Relaxed crystal structures

Ni4MnO5 (I4/mmm), relaxed in r2SCAN+U:
{"group": "I4/mmm", "cell": {"a": 2.995, "c": 21.206}, "sites": [["Mn", "2a", 0, 0, 0], ["Ni", "4e", 0, 0, 0.2013], ["Ni", "4e", 0, 0, 0.3972], ["O", "2b", 0, 0, 0.5], ["O", "4e", 0, 0, 0.1042], ["O", "4e", 0, 0, 0.2994]]}
